Relaxed point defects in MgBe2Te3 (Cmc21)

Each is one defect in a periodic cell, named by the atoms that it adds and removes. Nearby atoms may have rearranged, and its site needn't be the most stable one. Unless it was free, the lattice is the bulk crystal's, which may come from another functional.

Be in place of one Te atom (Be17Mg8Te23, charge -5, atomic moments summing to 0.3 μB), loosely relaxed in r2SCAN:
48
Lattice="0 -7.2622 6.8212 0 -7.2622 -6.8212 12.5731 0 0" pbc="T T T"
Te 10.356 -8.406 -4.358
Te 2.331 -8.311 -4.376
Te 8.664 -4.805 -4.354
Te 4.016 -4.739 -4.375
Te 6.4 -8.719 -4.161
Te 0.013 -4.932 -4.076
Be 4.211 -9.686 -3.473
Be 2.13 -6.02 -3.479
Be 8.522 -9.853 -3.386
Mg 0.08 -9.67 -3.432
Be 10.514 -6.106 -3.426
Mg 6.293 -6.032 -3.428
Te 10.268 -13.457 -0.957
Te 2.306 -13.398 -0.979
Te 3.992 -9.824 -1.043
Te 2.3 -6.136 -1.015
Te 3.995 -2.496 -0.951
Te 8.556 -9.786 -0.926
Te 10.28 -6.209 -0.933
Te 8.712 -2.603 -0.916
Te 6.281 -13.091 -0.784
Te 0.078 -2.162 -0.804
Te 0.049 -9.419 -0.698
Te 6.252 -5.888 -0.642
Mg 6.343 -1.252 -0.168
Be 8.428 -12.052 -0.058
Mg 0.026 -4.857 -0.073
Mg 0.002 -12.117 -0.034
Be 4.169 -12.058 -0.032
Be 10.442 -8.527 -0.023
Be 4.124 -4.761 -0.002
Be 10.523 -1.203 -0.017
Be 2.17 -1.132 -0.026
Be 8.424 -4.87 0.075
Be 2.224 -8.376 0.312
Mg 4.829 -7.998 0.88
Be 2.81 -8.099 2.32
Te 3.924 -4.637 2.432
Te 10.536 -8.44 2.471
Te 8.503 -4.85 2.508
Te 12.531 -5.071 2.709
Te 6.558 -8.842 2.831
Mg 0.865 -9.14 3.045
Be 2.08 -6.33 3.188
Be 3.864 -9.623 3.293
Be 10.392 -6.13 3.337
Be 8.691 -9.778 3.395
Mg 4.557 -7.072 3.843

One interstitial Be atom (Be33Mg16Te48, charge +2), relaxed in r2SCAN:
97
Lattice="12.5731 7.2622 0 -12.5731 7.2622 0 0 7.2622 13.6423" pbc="T T T"
Mg 6.246 6.044 0.013
Be 10.453 6.134 0.03
Be -4.127 9.702 0.025
Te 2.314 6.164 2.441
Te -8.613 9.804 2.445
Te 3.97 9.788 2.444
Te -2.291 6.163 2.452
Te -3.968 9.792 2.48
Te 8.573 9.773 2.452
Te -2.302 13.441 2.485
Te 2.3 13.423 2.452
Te -0.004 2.166 2.737
Te -6.331 5.836 2.73
Te -0.007 9.428 2.75
Te 6.282 5.793 2.759
Be -4.188 4.825 3.092
Be 4.118 4.801 3.397
Mg 0.024 4.878 3.353
Be -10.419 8.428 3.387
Be -2.154 8.432 3.406
Be 2.151 8.426 3.386
Be 10.426 8.448 3.407
Mg 6.256 8.51 3.369
Mg -6.301 8.572 3.351
Be 4.097 12.044 3.377
Be -4.125 12.071 3.405
Mg 0.002 12.151 3.379
Te 3.939 11.981 5.849
Te -2.313 8.372 5.883
Te 2.301 8.371 5.857
Te -8.613 12.01 5.864
Te -3.97 12.015 5.873
Te 8.573 12.021 5.896
Te 2.321 15.634 5.854
Te -2.31 15.653 5.884
Te 0.005 5.097 6.139
Te -6.285 8.793 6.13
Te 6.272 8.73 6.151
Te -0.007 12.383 6.154
Mg 6.168 13.367 6.626
Be -2.088 6.125 6.782
Be 2.158 6.115 6.808
Mg 0.008 9.659 6.767
Be 4.112 9.722 6.799
Be 8.412 9.674 6.783
Be -8.46 9.751 6.804
Be -4.12 9.754 6.808
Mg -6.296 13.256 6.769
Be -2.158 13.374 6.817
Be 2.145 13.375 6.801
Mg 0.023 16.897 6.759
Be 8.39 12.106 8.291
Te -3.971 9.819 9.273
Te 3.953 9.77 9.261
Te -10.258 13.422 9.273
Te -2.313 13.441 9.286
Te 2.348 13.42 9.267
Te 10.302 13.401 9.328
Te -3.991 17.042 9.327
Te 3.986 17.053 9.271
Te -0.014 9.405 9.543
Te -6.282 13.06 9.542
Te 6.362 13.052 9.492
Te 0.034 16.669 9.529
Be 2.134 8.414 10.236
Be 4.097 11.997 10.206
Be -8.435 12.061 10.223
Be -4.131 12.086 10.238
Mg 0.014 12.145 10.178
Mg -6.373 15.746 10.227
Be 2.188 15.68 10.229
Mg 6.307 15.851 10.182
Mg 0.095 19.339 10.233
Be -2.179 8.511 10.261
Be -2.055 15.671 10.261
Be 8.47 12.047 10.474
Te -2.306 8.383 12.706
Te 2.313 8.377 12.691
Te -8.6 12.003 12.686
Te -3.976 12.012 12.699
Te 4 12.01 12.661
Te -2.293 15.647 12.704
Te 2.311 15.639 12.685
Te 8.592 12.017 12.821
Te 0.015 12.368 12.946
Te 6.283 15.994 12.943
Te -6.279 16.005 12.975
Te -0.001 19.635 12.976
Be -4.143 9.735 13.612
Mg 0.015 9.658 13.607
Be 4.133 9.741 13.624
Mg -6.3 13.281 13.578
Be -10.413 13.371 13.63
Be -2.134 13.36 13.609
Be 2.163 13.372 13.612
Mg 0.018 16.915 13.627
Be 4.128 16.998 13.618

One Mg vacancy (Be32Mg15Te48, charge -2), relaxed in r2SCAN:
95
Lattice="12.5731 7.2622 0 -12.5731 7.2622 0 0 7.2622 13.6423" pbc="T T T"
Te -2.3 6.154 2.476
Te 2.301 6.154 2.475
Te -8.619 9.78 2.472
Te -3.981 9.781 2.475
Te 3.982 9.78 2.476
Te 8.62 9.781 2.471
Te -2.316 13.425 2.467
Te 2.318 13.426 2.466
Te 0 2.121 2.63
Te -6.284 5.788 2.75
Te 6.283 5.788 2.751
Te 0 9.424 2.75
Mg 0.001 4.765 3.296
Be -4.118 4.786 3.404
Be 4.118 4.785 3.404
Be -10.495 8.449 3.409
Be -2.155 8.413 3.416
Be 2.156 8.414 3.415
Be 10.495 8.448 3.409
Mg -6.31 8.521 3.365
Mg 6.312 8.521 3.365
Be -4.12 12.061 3.407
Be 4.121 12.061 3.407
Mg 0.001 12.165 3.355
Te -2.306 8.37 5.891
Te 2.306 8.37 5.891
Te -8.596 11.995 5.89
Te -3.975 12.001 5.891
Te 3.976 11.999 5.891
Te 8.595 11.996 5.89
Te -2.319 15.621 5.898
Te 2.319 15.621 5.898
Te 0 5.108 6.113
Te 0 12.361 6.142
Te -6.28 8.73 6.151
Te 6.281 8.73 6.151
Mg -0.001 16.911 6.738
Be -2.144 6.092 6.835
Be 2.144 6.092 6.834
Mg 0 9.648 6.829
Be -8.441 9.72 6.838
Be -4.127 9.73 6.842
Be 4.127 9.729 6.843
Be 8.441 9.72 6.838
Mg -6.289 13.272 6.797
Mg 6.288 13.272 6.797
Be -2.147 13.359 6.848
Be 2.147 13.359 6.847
Te -3.971 9.782 9.309
Te 3.971 9.782 9.31
Te -10.264 13.417 9.304
Te -2.276 13.398 9.318
Te 2.278 13.399 9.317
Te 10.264 13.417 9.305
Te -3.985 17.035 9.309
Te 3.987 17.035 9.309
Te 0 16.697 9.538
Te -0.001 9.413 9.572
Te -6.28 13.058 9.567
Te 6.28 13.057 9.567
Be -8.441 12.054 10.245
Be 8.442 12.054 10.245
Be -2.142 15.682 10.242
Be 2.142 15.682 10.241
Mg -6.303 15.774 10.238
Mg 6.305 15.774 10.238
Mg 0.001 19.411 10.231
Be -2.153 8.421 10.329
Be 2.153 8.422 10.328
Be -4.119 12.056 10.256
Be 4.12 12.055 10.256
Mg 0.001 12.098 10.376
Te -8.591 12.005 12.711
Te -3.961 12 12.719
Te 3.961 12 12.719
Te 8.591 12.005 12.711
Te -2.3 15.634 12.709
Te 2.299 15.635 12.71
Te -2.201 8.427 12.751
Te 2.201 8.429 12.751
Te -6.293 15.991 12.999
Te 6.293 15.991 13
Te 0 19.634 12.994
Te 0 12.227 13.087
Be -4.059 9.689 13.616
Be 4.058 9.689 13.616
Mg -6.273 13.267 13.605
Be -2.069 13.34 13.624
Be 2.068 13.34 13.624
Mg 6.271 13.266 13.606
Be -10.41 13.44 13.611
Be 10.409 13.439 13.611
Mg -0.001 16.918 13.608
Be -4.131 16.991 13.631
Be 4.131 16.991 13.632
